Relaxed crystal structures

AlPSe2S2 (C2), relaxed in r2SCAN+rVV10:
{"group": "I2", "cell": {"a": 5.862, "b": 5.811, "c": 9.272, "beta": 90.63}, "sites": [["Al", "2a", 0, 0, 0], ["P", "2a", 0, 0.4876, 0], ["S", "4c", 0.2023, 0.2707, 0.1217], ["Se", "4c", 0.7855, 0.7218, 0.1303]]}

AlPSe2S2 (P1), no spin, relaxed in r2SCAN+rVV10:
{"group": "P1", "cell": {"a": 5.816, "b": 5.825, "c": 9.599, "alpha": 91.31, "beta": 87.72, "gamma": 95.47}, "sites": [["Al", "1a", 0, 0, 0], ["P", "1a", 0.4865, 0.0009, -0.0014], ["S", "1a", 0.2953, 0.2178, 0.8956], ["S", "1a", 0.2422, 0.7827, 0.1039], ["Se", "1a", 0.7146, 0.8011, 0.86], ["Se", "1a", 0.7341, 0.2075, 0.1351], ["Al", "1a", 0.4469, -0.0055, 0.491], ["P", "1a", 0.4507, 0.482, 0.4928], ["S", "1a", 0.2409, 0.2433, 0.3823], ["S", "1a", 0.6578, 0.2858, 0.5993], ["Se", "1a", 0.6694, 0.7345, 0.3629], ["Se", "1a", 0.2277, 0.7008, 0.6222]]}

RbBS2 (R-3c), relaxed in r2SCAN+rVV10:
{"group": "R-3c", "cell": {"a": 15.908, "c": 8.702}, "sites": [["Rb", "18e", 0.4472, 0, 0.25], ["B", "18e", 0.1132, 0, 0.25], ["S", "18e", 0.2246, 0, 0.25], ["S", "18e", 0.8828, 0, 0.25]]}
